Relaxed point defects in ZrHf2B6 (P6/mmm)

Each is one defect in a periodic cell, named by the atoms that it adds and removes. Nearby atoms may have rearranged, and its site needn't be the most stable one. Unless it was free, the lattice is the bulk crystal's, which may come from another functional.

One interstitial H atom (B12HHf4Zr2), relaxed in r2SCAN with the lattice free:
19
Lattice="2.7377 4.7407 0.0001 -2.7367 4.7402 0.0003 -0.0002 0.0003 7.0346" pbc="T T T"
Hf -0.027 3.153 0.018
Zr 2.71 4.719 0.019
Hf -0.04 6.306 0.018
B 1.79 6.312 1.728
B 0.876 1.572 1.774
B 1.789 3.14 1.769
B -0.937 4.726 1.769
B 0.877 4.733 1.774
B 0.888 7.875 1.775
Hf -0.011 3.183 3.528
Hf -0.075 6.307 3.528
Zr -0.012 9.433 3.53
H 1.787 6.318 3.954
B 0.903 1.571 5.325
B 1.79 3.14 5.301
B -0.937 4.726 5.301
B 0.865 4.709 5.325
B 1.79 6.312 5.335
B 0.874 7.899 5.328
